Relaxed structures from a DFT study of an O vacancy in amorphous In-Ga-Zn oxide (In:Ga:Zn = 3:1:1)

They can include metastable forms and reference structures, such as a clean host or a free molecule. Learned potentials proposed many of the starting structures, and made any amorphous part.

A periodic cell (Ga14In42O97Zn14, charge +2), relaxed in r2SCAN:
167
Lattice="12.9138 0 0 0 12.9138 0 0 0 12.9138" pbc="T T T"
Zn 10.044 5.404 0.066
Ga 5.132 0.868 0.334
O 8.47 10.025 0.264
O 3.711 12.6 0.317
O 4.041 2.493 0.374
O 11.295 1.923 0.494
Ga 9.413 1.738 0.615
O 1.069 5.923 0.689
In 2.019 2.467 0.913
O 8.455 6.266 0.874
O 11.643 8.338 0.942
Zn 2.307 8.942 0.931
In 0.045 12.816 1.075
O 5.922 5.243 1.185
O 6.447 11.944 1.16
Ga 2.804 5.768 1.281
O 1.069 10.906 1.264
O 6.27 8.342 1.391
O 6.23 1.682 1.558
O 11.16 4.923 1.553
O 3.62 7.333 1.684
O 3.787 10.115 1.685
O 11.351 11.304 1.681
Ga 12.58 9.755 1.858
Ga 11.77 2.986 1.968
In 5.167 3.478 2.018
In 12.482 6.63 1.989
In 7.329 10.161 2.091
O 1.794 0.686 2.19
O 0.625 3.273 2.243
O 3.098 4.245 2.234
O 1.052 8.358 2.241
In 2.943 11.892 2.249
Ga 7.308 0.276 2.334
O 8.909 1.359 2.369
In 7.118 6.645 2.503
O 12.079 0.762 2.88
O 8.459 11.706 2.931
In 4.63 8.673 3
O 8.331 8.534 3.221
In 10.343 12.526 3.216
O 10.731 3.103 3.491
In 9.885 4.991 3.451
O 7.88 5.034 3.593
O 12.076 9.352 3.592
O 0.825 6.126 3.801
O 11.057 6.724 3.793
O 5.972 10.123 3.86
O 5.207 3.27 4.028
In 1.827 4.104 3.96
O 5.842 7.239 4.039
Ga 1.433 7.931 3.996
In 0.828 0.746 4.129
O 6.808 0.69 4.142
In 10.184 8.739 4.143
O 3.895 12.509 4.103
Zn 8.441 1.807 4.338
O 3.198 8.028 4.416
O 1.095 11.557 4.395
Zn 4.252 1.627 4.526
O 2.297 2.116 4.66
O 10.659 10.963 4.742
Zn 6.644 4.261 4.87
In 5.908 11.944 4.969
O 9.976 0.797 5.052
Ga 12.589 10.458 5.08
In 7.201 8.901 5.169
O 0.134 3.81 5.361
In 12.244 5.796 5.387
In 11.273 2.495 5.472
In 4.369 6.634 5.513
O 0.63 8.716 5.484
O 10.409 4.689 5.624
O 2.985 4.83 5.625
In 2.723 11.516 5.751
O 8.033 3.087 5.872
O 9.109 8.405 5.915
O 7.497 11.059 6.096
In 9.471 11.882 6.14
O 12.792 1.156 6.175
O 5.026 1.681 6.329
O 5.74 5.228 6.306
Zn 1.27 2.537 6.471
O 5.824 8.121 6.569
O 2.832 9.725 6.724
O 4.684 11.669 6.658
O 12.449 11.07 6.826
Ga 9.179 4.252 6.909
Ga 1.723 8.275 6.949
In 4.383 3.722 7.018
O 0.432 6.487 6.984
In 6.923 1.79 7.18
O 3.117 7.038 7.233
Zn 1.883 5.207 7.282
O 2.157 12.586 7.423
O 8.57 0.462 7.459
Zn 6.776 6.654 7.514
In 4.683 9.649 7.544
O 2.798 2.366 7.55
O 10.391 2.872 7.651
Zn 9.357 8.83 7.79
In 3.977 0.545 7.937
O 8.219 5.369 7.924
O 9.552 10.787 7.948
In 0.171 12.785 8.036
Zn 12.281 9.744 8.185
O 0.511 3.863 8.406
In 7.45 11.662 8.405
O 5.968 3.195 8.451
O 6.035 0.369 8.591
O 3.308 4.714 8.633
O 0.942 8.642 8.606
Ga 9.607 1.412 8.695
O 10.961 5.452 8.688
O 6.245 10.109 8.739
O 11.038 8.33 8.767
Ga 11.667 3.773 8.868
In 12.568 6.86 8.901
Ga 3.783 6.561 8.971
O 8.062 7.942 9.001
O 5.632 6.41 9.168
O 11.033 0.437 9.266
O 4.11 8.578 9.359
In 2.148 2.907 9.469
Zn 6.61 4.722 9.484
O 12.59 11.21 9.502
In 9.335 6.424 9.597
O 0.857 1.112 9.718
O 8.277 2.117 9.716
In 10.409 11.341 9.774
O 3.731 1.416 10.016
O 2.255 6.759 10.034
In 6.219 8.525 10.045
In 6.004 1.838 10.169
In 2.263 8.857 10.339
O 8.42 11.776 10.274
O 11.181 3.037 10.492
O 8.245 4.962 10.663
Zn 9.256 3.277 10.889
O 12.557 6.457 10.944
O 2.317 11.328 11.043
Zn 2.413 0.4 11.087
In 12.237 1.357 11.169
O 5.849 3.736 11.238
Ga 0.449 11.067 11.19
O 10.6 9.962 11.336
O 2.078 3.657 11.453
In 1.465 5.65 11.561
O 0.582 9.272 11.583
O 5.941 10.162 11.608
O 6.047 0.51 11.714
O 9.905 6.985 11.666
O 6.62 7.221 11.707
In 11.677 8.207 11.736
Zn 4.036 3.894 11.813
In 7.307 11.768 12.031
O 12.125 12.249 12.023
O 3.374 8.779 12.201
In 4.133 10.766 12.355
O 1.066 1.168 12.48
In 7.201 4.84 12.503
O 3.591 5.705 12.465
In 8.316 8.048 12.664
O 9.073 0.075 12.766
O 8.909 3.426 12.839
In 4.899 7.381 12.889
In 10.221 11.244 12.9

A periodic cell (Ga14In42O97Zn14, charge +2), relaxed in HSE06:
167
Lattice="12.9138 0 0 0 12.9138 0 0 0 12.9138" pbc="T T T"
Zn 10.066 5.508 0.061
O 8.476 9.994 0.249
Ga 5.125 0.878 0.344
O 4.016 2.492 0.398
O 3.74 12.586 0.372
O 11.291 1.937 0.506
Ga 9.422 1.704 0.639
O 1.087 5.928 0.682
O 8.422 6.253 0.835
In 2.014 2.42 0.938
O 11.678 8.317 0.928
Zn 2.311 8.969 0.959
In 0.046 12.789 1.078
O 5.955 5.177 1.217
O 6.491 11.923 1.159
Ga 2.819 5.77 1.284
O 1.064 10.891 1.288
O 6.281 8.325 1.384
O 11.165 4.959 1.528
O 6.203 1.664 1.585
O 3.629 7.343 1.67
O 3.787 10.113 1.717
O 11.341 11.272 1.664
Ga 11.776 3.064 1.911
Ga 12.571 9.744 1.869
In 5.145 3.457 2.044
In 12.511 6.634 1.99
In 7.359 10.147 2.087
O 1.786 0.657 2.189
O 0.633 3.275 2.219
Ga 7.312 0.256 2.337
O 3.105 4.264 2.261
O 1.05 8.351 2.263
In 2.954 11.883 2.272
O 8.899 1.341 2.383
In 7.116 6.632 2.492
O 12.088 0.683 2.889
O 8.481 11.687 2.931
In 4.644 8.662 2.995
O 8.346 8.524 3.219
In 10.352 12.494 3.228
O 10.776 3.123 3.459
In 9.897 4.983 3.473
O 7.907 5.066 3.612
O 12.055 9.354 3.604
O 0.826 6.118 3.798
O 11.066 6.705 3.804
O 5.989 10.105 3.848
O 5.221 3.247 4.037
In 1.831 4.098 3.96
O 5.845 7.227 4.024
Ga 1.449 7.915 4.005
O 6.795 0.642 4.138
In 0.823 0.723 4.125
O 3.89 12.493 4.119
In 10.184 8.721 4.157
Zn 8.408 1.75 4.375
O 3.215 8.004 4.402
O 1.108 11.554 4.415
Zn 4.253 1.618 4.554
O 2.285 2.102 4.637
O 10.668 10.969 4.773
Zn 6.651 4.262 4.866
In 5.902 11.911 4.968
O 9.978 0.796 5.054
Ga 12.597 10.457 5.085
In 7.205 8.89 5.156
O 0.137 3.804 5.34
In 11.28 2.487 5.439
In 12.252 5.773 5.377
In 4.374 6.634 5.508
O 0.651 8.712 5.48
O 10.418 4.658 5.627
O 2.982 4.829 5.618
In 2.722 11.525 5.769
O 8.019 3.076 5.889
O 9.101 8.413 5.909
O 7.494 11.05 6.081
In 9.442 11.877 6.133
O 12.786 1.155 6.16
O 5.726 5.226 6.297
O 5.031 1.706 6.357
Zn 1.272 2.524 6.448
O 5.827 8.12 6.549
O 2.854 9.729 6.707
O 4.685 11.677 6.658
O 12.499 11.07 6.828
Ga 9.179 4.234 6.911
In 4.375 3.737 7.025
O 0.396 6.475 6.984
Ga 1.738 8.294 6.95
In 6.915 1.817 7.23
O 3.112 7.043 7.222
Zn 1.875 5.226 7.267
O 8.548 0.466 7.449
O 2.166 12.607 7.425
O 2.792 2.384 7.542
Zn 6.769 6.638 7.513
In 4.7 9.655 7.522
O 10.391 2.873 7.654
Zn 9.349 8.84 7.794
In 3.976 0.568 7.931
O 8.222 5.355 7.923
O 9.538 10.808 7.948
In 0.177 12.788 8.026
Zn 12.321 9.757 8.197
O 0.489 3.869 8.406
In 7.448 11.685 8.422
O 5.94 3.207 8.479
O 6.023 0.377 8.605
O 3.294 4.731 8.611
O 0.961 8.617 8.608
Ga 9.605 1.411 8.677
O 10.935 5.451 8.744
O 11.05 8.365 8.729
O 6.279 10.104 8.689
Ga 11.654 3.772 8.878
In 12.516 6.876 8.874
Ga 3.789 6.569 8.956
O 8.065 7.935 9.008
O 5.627 6.416 9.157
O 11.018 0.434 9.257
O 4.114 8.614 9.336
In 2.132 2.934 9.444
Zn 6.574 4.729 9.539
O 12.591 11.238 9.496
In 9.286 6.398 9.61
O 0.839 1.131 9.706
O 8.264 2.124 9.677
In 10.404 11.353 9.762
O 3.717 1.434 9.993
In 6.21 8.566 10.024
O 2.336 6.773 10.091
In 5.968 1.838 10.176
In 2.273 8.847 10.341
O 8.418 11.774 10.281
O 11.172 3.015 10.493
O 8.226 4.958 10.713
Zn 9.239 3.249 10.889
O 12.593 6.508 10.918
Zn 2.373 0.427 11.034
O 2.311 11.367 11.058
In 12.238 1.355 11.171
Ga 0.447 11.082 11.179
O 5.84 3.715 11.265
O 10.64 9.995 11.324
O 2.081 3.689 11.404
O 0.59 9.291 11.548
In 1.471 5.664 11.559
O 5.911 10.235 11.567
O 6.046 0.534 11.73
O 9.903 7.029 11.652
O 6.572 7.309 11.675
In 11.69 8.232 11.726
Zn 4.022 3.897 11.834
In 7.301 11.786 12.031
O 12.139 12.264 12.029
O 3.371 8.818 12.207
In 4.116 10.796 12.34
O 1.058 1.179 12.481
O 3.616 5.708 12.487
In 7.222 4.721 12.566
In 8.27 8.034 12.643
O 9.085 0.053 12.771
O 8.881 3.351 12.835
In 4.88 7.412 12.87
In 10.21 11.227 12.898

A periodic cell (Ga14In42O97Zn14, charge +2), relaxed in r2SCAN:
167
Lattice="12.9138 0 0 0 12.9138 0 0 0 12.9138" pbc="T T T"
O 3.755 12.482 0.185
Ga 5.083 0.864 0.307
O 4.018 2.444 0.371
O 8.679 9.74 0.438
O 11.312 1.776 0.491
O 1.15 5.966 0.608
Ga 9.421 1.455 0.681
In 1.958 2.483 0.707
O 11.729 8.382 0.705
Zn 2.402 9.022 0.903
O 8.546 6.022 1.032
In 12.901 12.784 1.042
O 11.344 4.914 1.102
O 5.947 5.081 1.139
O 6.458 11.672 1.101
O 1.105 10.883 1.209
Ga 2.852 5.818 1.257
O 6.227 8.326 1.439
O 6.145 1.514 1.619
O 3.708 7.357 1.639
Ga 11.81 3.108 1.746
O 11.365 11.249 1.689
In 12.517 6.682 1.82
Ga 12.616 9.708 1.75
O 3.851 10.143 1.883
O 1.772 0.682 2.04
O 0.663 3.234 2.116
In 5.126 3.378 2.054
O 3.147 4.29 2.191
O 1.133 8.359 2.161
In 7.476 9.98 2.162
Ga 7.219 0.114 2.341
O 8.877 1.116 2.41
In 6.985 6.498 2.421
In 2.804 11.844 2.367
In 9.755 5.083 2.727
O 12.041 0.663 2.905
In 4.654 8.613 3.083
O 8.319 11.599 3.111
O 10.719 3.287 3.2
O 8.374 8.306 3.204
In 10.284 12.427 3.242
O 11.041 6.602 3.523
O 12.09 9.222 3.473
O 7.943 5.144 3.64
O 0.856 6.095 3.654
In 1.895 4.058 3.872
Ga 1.466 7.869 3.921
In 0.861 0.754 4.022
O 5.784 7.036 4.033
O 6.562 0.577 4.084
O 5.237 3.245 4.05
In 10.222 8.611 4.122
O 6.132 9.886 4.085
O 3.92 12.409 4.138
O 1.214 11.518 4.198
O 3.213 7.94 4.437
Zn 8.237 1.448 4.54
Zn 4.5 1.492 4.593
O 2.415 2.058 4.578
O 10.68 10.827 4.684
Zn 6.757 4.211 4.807
Ga 12.671 10.405 4.886
O 9.968 0.723 5.072
In 12.216 5.668 5.141
In 7.215 8.304 5.104
In 6.119 11.754 5.063
In 11.179 2.512 5.164
O 0.19 3.731 5.16
O 0.725 8.76 5.366
O 8.104 2.994 5.623
O 2.924 4.812 5.649
In 4.321 6.529 5.577
O 10.527 4.535 5.656
In 2.755 11.466 5.727
O 12.75 1.206 5.937
O 9.136 8.2 5.894
Zn 1.317 2.475 6.262
O 5.718 5.071 6.336
In 9.876 11.776 6.334
O 7.785 11.797 6.406
O 5.059 1.798 6.514
O 5.792 7.893 6.597
O 12.628 11.114 6.586
O 4.782 11.608 6.663
O 0.303 6.48 6.772
O 2.859 9.744 6.826
Ga 1.666 8.33 6.93
In 4.22 3.73 7.094
Ga 9.69 4.405 7.248
O 2.055 12.702 7.25
In 7.005 2.627 7.279
Zn 1.808 5.293 7.274
O 3.029 7.05 7.271
In 4.799 9.592 7.507
O 2.588 2.436 7.636
Zn 6.757 6.338 7.614
O 10.573 2.793 7.842
Zn 9.352 8.557 7.829
O 10.238 10.228 7.811
In 12.907 12.912 7.751
In 3.83 0.588 7.89
O 8.031 4.739 7.879
Zn 12.245 9.859 8.025
O 10.665 12.867 7.98
O 7.941 1.216 8.428
In 7.08 11.995 8.374
O 0.698 8.598 8.494
O 6.593 9.967 8.47
O 10.799 5.209 8.602
Ga 9.725 1.354 8.672
O 5.686 3.249 8.738
O 3.239 4.798 8.71
O 0.534 4.519 8.795
In 12.534 6.646 8.779
O 8.01 7.543 8.811
Ga 3.757 6.649 9.012
O 5.418 0.065 9.056
Ga 11.87 3.571 9.084
O 10.876 7.872 9.186
O 0.035 1.837 9.326
O 5.589 6.385 9.284
O 4.236 8.674 9.356
O 12.463 11.454 9.355
In 1.985 3.023 9.561
In 10.32 11.343 9.596
In 9.373 6.293 9.748
Zn 6.467 4.722 9.8
In 6.378 8.545 9.986
O 8.379 11.799 10.013
O 2.324 7.05 10.124
O 3.392 1.493 10.172
In 5.559 1.776 10.234
In 2.434 9.164 10.389
O 10.113 1.359 10.467
O 8.32 4.68 10.705
O 2.167 11.344 10.704
O 11.438 3.621 10.953
O 12.558 6.34 10.972
Ga 0.356 11.141 11.002
Zn 9.464 3.099 11.053
O 10.473 9.962 11.147
In 12.082 1.456 11.303
Zn 2.662 0.152 11.407
O 5.873 3.637 11.405
In 11.658 8.255 11.38
O 0.538 9.341 11.382
In 1.578 5.757 11.487
O 6.208 10.179 11.502
O 2.076 3.721 11.588
O 10.026 6.833 11.699
O 6.793 7.269 11.712
O 6.18 0.597 11.789
Zn 4.071 3.943 11.901
In 7.443 11.833 11.871
O 12.079 12.205 11.999
Zn 11.287 5.236 12.084
O 1.048 1.1 12.315
O 3.586 8.972 12.261
O 3.664 5.766 12.424
In 7.431 4.561 12.662
In 4.995 7.367 12.805
In 8.55 7.795 12.801
O 8.779 2.992 12.88
In 4.786 10.645 12.91
In 10.312 11.007 12.88
O 9.085 12.694 12.87

A periodic cell (Ga14In42O97Zn14, charge +2), relaxed in HSE06:
167
Lattice="12.9138 0 0 0 12.9138 0 0 0 12.9138" pbc="T T T"
In 4.821 10.672 0.03
O 3.776 12.49 0.165
Ga 5.081 0.88 0.307
O 3.999 2.451 0.394
O 11.315 1.78 0.482
O 8.723 9.677 0.46
O 1.169 5.985 0.604
Ga 9.435 1.426 0.663
In 1.948 2.448 0.694
O 11.769 8.362 0.699
Zn 2.416 9.052 0.948
O 8.528 6 1.021
In 12.908 12.752 1.038
O 11.353 4.933 1.096
O 6.494 11.662 1.097
O 5.971 5.026 1.164
O 1.111 10.862 1.242
Ga 2.864 5.833 1.264
O 6.236 8.31 1.452
O 6.125 1.499 1.636
O 3.71 7.383 1.635
Ga 11.818 3.128 1.713
O 11.364 11.229 1.67
In 12.536 6.677 1.822
Ga 12.612 9.691 1.762
O 3.877 10.166 1.911
O 1.765 0.651 2.032
O 0.674 3.233 2.075
In 5.109 3.362 2.073
O 3.165 4.332 2.228
O 1.133 8.353 2.189
In 7.507 9.961 2.151
Ga 7.228 0.098 2.337
O 8.888 1.072 2.377
In 6.979 6.473 2.416
In 2.792 11.831 2.408
In 9.758 5.087 2.716
O 12.049 0.623 2.894
In 4.67 8.607 3.085
O 8.339 11.573 3.099
O 10.73 3.297 3.169
O 8.386 8.296 3.208
In 10.287 12.409 3.236
O 11.042 6.586 3.526
O 12.072 9.224 3.487
O 7.957 5.145 3.636
O 0.849 6.085 3.652
In 1.898 4.056 3.867
Ga 1.478 7.844 3.934
In 0.852 0.744 4.012
O 5.792 7.027 4.026
O 6.567 0.526 4.078
O 5.239 3.219 4.052
In 10.221 8.597 4.125
O 6.148 9.873 4.082
O 1.222 11.522 4.22
O 3.9 12.412 4.157
O 3.23 7.923 4.427
Zn 8.211 1.389 4.603
Zn 4.489 1.486 4.617
O 2.392 2.053 4.557
O 10.696 10.84 4.698
Zn 6.758 4.2 4.8
Ga 12.68 10.399 4.892
O 9.975 0.721 5.053
In 11.183 2.496 5.113
O 0.184 3.708 5.109
In 12.204 5.629 5.123
In 7.217 8.286 5.085
In 6.125 11.724 5.065
O 0.742 8.752 5.364
O 8.058 2.962 5.631
O 2.92 4.818 5.647
In 4.324 6.532 5.58
O 10.539 4.479 5.677
In 2.762 11.488 5.75
O 12.742 1.199 5.926
O 9.127 8.205 5.881
Zn 1.312 2.465 6.241
O 5.702 5.076 6.333
In 9.869 11.773 6.33
O 7.789 11.825 6.404
O 5.033 1.823 6.539
O 5.796 7.905 6.582
O 12.659 11.101 6.59
O 4.799 11.594 6.652
O 0.252 6.433 6.756
O 2.872 9.761 6.822
Ga 1.679 8.36 6.933
In 4.206 3.752 7.102
In 6.996 2.659 7.308
Ga 9.698 4.387 7.269
Zn 1.797 5.317 7.265
O 3.023 7.068 7.268
O 2.058 12.725 7.258
In 4.807 9.594 7.501
O 2.566 2.469 7.637
Zn 6.747 6.342 7.622
In 12.897 12.9 7.732
Zn 9.353 8.546 7.821
O 10.235 10.226 7.799
In 3.81 0.634 7.91
O 10.562 2.796 7.901
O 8.029 4.731 7.865
Zn 12.243 9.853 8.024
O 10.657 12.863 7.966
O 7.94 1.229 8.415
In 7.064 12.018 8.358
O 0.667 8.554 8.46
O 6.585 9.993 8.47
O 10.772 5.213 8.623
Ga 9.72 1.339 8.684
O 3.22 4.824 8.699
O 5.672 3.267 8.751
O 0.513 4.525 8.805
In 12.496 6.636 8.752
O 8.002 7.552 8.826
O 5.413 0.098 9.038
Ga 3.753 6.666 9.01
Ga 11.864 3.568 9.111
O 10.86 7.865 9.186
O 0.034 1.845 9.349
O 5.577 6.396 9.28
O 12.445 11.465 9.342
O 4.244 8.707 9.355
In 1.966 3.044 9.558
In 10.309 11.327 9.575
Zn 6.447 4.74 9.829
In 9.358 6.303 9.758
In 6.376 8.588 9.985
O 8.38 11.813 9.98
O 3.378 1.505 10.154
In 5.531 1.793 10.231
O 2.384 7.086 10.181
In 2.477 9.188 10.44
O 10.119 1.36 10.471
O 8.304 4.7 10.731
O 2.152 11.342 10.687
O 11.431 3.624 10.969
O 12.573 6.356 10.956
Ga 0.342 11.136 10.978
Zn 9.471 3.109 11.057
O 10.51 9.981 11.14
In 12.079 1.444 11.304
O 0.541 9.342 11.345
Zn 2.663 0.144 11.394
O 5.859 3.634 11.414
In 11.668 8.257 11.372
In 1.586 5.779 11.489
O 6.211 10.235 11.502
O 2.083 3.749 11.57
O 10.03 6.85 11.691
O 6.764 7.34 11.706
O 6.178 0.64 11.785
In 7.435 11.886 11.825
Zn 4.064 3.961 11.929
O 12.099 12.201 12.006
Zn 11.303 5.258 12.072
O 1.047 1.095 12.307
O 3.609 9.018 12.294
O 3.686 5.786 12.447
In 7.424 4.5 12.683
In 4.985 7.406 12.804
In 8.534 7.76 12.792
O 9.094 12.674 12.826
O 8.769 2.953 12.87
In 10.301 10.987 12.877

A periodic cell (Ga14In42O97Zn14), relaxed in r2SCAN:
167
Lattice="12.9138 0 0 0 12.9138 0 0 0 12.9138" pbc="T T T"
In 4.827 7.318 0.086
O 8.514 9.796 0.126
In 4.795 10.514 0.226
O 3.763 12.414 0.244
Ga 5.128 0.744 0.398
Ga 9.361 1.444 0.38
O 11.248 1.813 0.353
O 4.054 2.391 0.391
O 1.036 5.93 0.611
O 11.621 8.427 0.712
In 1.995 2.451 0.76
O 8.507 5.969 0.929
Zn 2.252 9.044 0.995
In 0.009 12.732 0.956
O 11.313 4.796 1.09
O 5.912 5.082 1.133
O 6.444 11.756 1.104
Ga 2.699 5.798 1.348
O 1.011 10.828 1.262
O 5.927 8.695 1.356
O 11.302 11.319 1.635
O 6.116 1.496 1.719
In 12.39 6.643 1.785
O 3.491 7.365 1.759
Ga 12.449 9.719 1.836
Ga 11.791 2.84 1.859
O 1.794 0.641 2.045
In 7.507 9.996 2.038
O 8.924 1.146 2.15
In 5.155 3.399 2.094
O 3.691 10.125 2.055
O 0.655 3.169 2.157
O 3.109 4.244 2.206
O 0.921 8.35 2.227
Ga 7.311 0.15 2.369
In 7.061 6.486 2.438
In 2.7 11.797 2.521
In 9.747 4.963 2.616
O 8.419 8.186 2.615
O 12.034 0.847 2.696
O 8.44 11.591 2.961
In 4.681 8.618 3.16
In 10.29 12.599 3.204
O 10.786 3.294 3.313
O 7.923 4.934 3.518
O 10.97 6.532 3.494
O 11.76 9.309 3.534
O 0.806 6.059 3.666
O 5.613 6.861 3.809
In 0.796 0.858 3.935
In 1.851 4.093 3.903
Ga 1.439 7.823 3.918
In 9.951 8.384 4.024
O 6.181 9.935 4.036
O 5.27 3.216 4.091
O 1.106 11.582 4.12
O 6.697 0.522 4.161
O 3.842 12.36 4.392
O 2.414 2.09 4.538
O 3.161 7.972 4.477
Zn 4.38 1.565 4.653
Zn 8.145 1.602 4.794
O 10.894 11.322 4.813
Zn 6.781 4.218 4.892
Ga 12.548 10.437 4.907
O 9.908 0.927 4.999
In 5.885 11.768 5.053
In 12.136 5.674 5.195
In 11.208 2.614 5.349
O 0.203 3.775 5.268
O 0.677 8.779 5.301
In 4.333 6.527 5.465
In 7.582 9.045 5.493
O 10.402 4.638 5.74
O 2.965 4.801 5.651
O 12.887 1.178 5.86
In 2.36 11.448 5.852
O 7.977 3.097 5.98
O 7.737 11.098 6.178
Zn 1.399 2.479 6.276
O 5.725 5.157 6.309
O 5.899 8.035 6.375
In 9.744 11.953 6.384
O 5.084 1.761 6.505
O 0.162 11.036 6.615
O 2.919 9.729 6.742
O 0.344 6.505 6.76
Ga 1.642 8.348 6.882
O 5.048 11.641 7.002
In 4.36 3.754 7.113
O 3.077 7.094 7.238
Zn 1.87 5.302 7.262
Ga 9.549 4.412 7.384
Zn 6.703 6.504 7.383
O 2.2 12.739 7.431
O 8.436 0.471 7.541
In 7.03 2.078 7.541
O 11.061 2.792 7.548
In 4.804 9.515 7.504
O 2.704 2.475 7.621
In 0.137 0.051 7.76
O 10.967 0.068 7.773
O 8.424 5.867 7.824
In 4.022 0.57 7.957
O 10.249 10.417 7.966
Zn 12.212 9.945 8.085
In 7.102 11.721 8.238
Ga 9.907 1.506 8.332
O 0.699 8.624 8.46
O 6.648 9.709 8.473
O 10.875 5.173 8.645
O 8.761 3.01 8.658
O 5.818 3.316 8.717
O 3.372 4.832 8.717
O 5.99 0.532 8.847
O 0.674 4.571 8.807
In 12.568 6.667 8.782
Ga 11.998 3.616 8.994
Ga 3.775 6.694 8.985
O 5.672 6.565 9.135
O 10.961 7.929 9.293
Zn 9.409 9.386 9.347
O 12.557 11.54 9.342
O 0.203 1.879 9.352
O 4.179 8.727 9.372
In 2.093 3.006 9.545
Zn 6.451 4.876 9.733
In 9.4 6.428 9.662
In 10.455 11.909 9.69
O 8.381 11.504 9.924
O 3.504 1.354 10.102
O 10.283 1.087 10.167
O 2.374 7.035 10.156
In 6.229 8.557 10.201
O 8.305 8.172 10.277
In 5.564 1.924 10.375
In 2.439 9.151 10.484
Zn 9.287 3.192 10.604
O 8.203 4.943 10.647
O 2.174 11.318 10.746
O 11.331 3.531 10.816
O 12.589 6.28 10.958
O 10.631 10.093 10.984
Ga 0.353 11.118 10.989
In 12.116 1.515 11.257
O 5.803 3.779 11.365
In 11.672 8.216 11.417
O 0.531 9.325 11.409
O 5.949 10.299 11.441
Zn 2.725 0.09 11.479
In 1.576 5.71 11.483
O 2.108 3.666 11.565
O 10.137 6.74 11.741
O 6.154 0.582 11.797
In 7.391 11.75 11.786
O 6.51 7.128 11.887
O 12.089 12.226 11.948
Zn 4.057 3.967 12.034
Zn 11.25 5.112 12.043
O 1.085 1.09 12.333
O 8.618 2.866 12.43
O 3.478 8.952 12.378
O 3.527 5.734 12.533
In 8.477 7.755 12.527
In 7.406 4.615 12.592
O 9.105 12.669 12.575
In 10.271 10.953 12.818
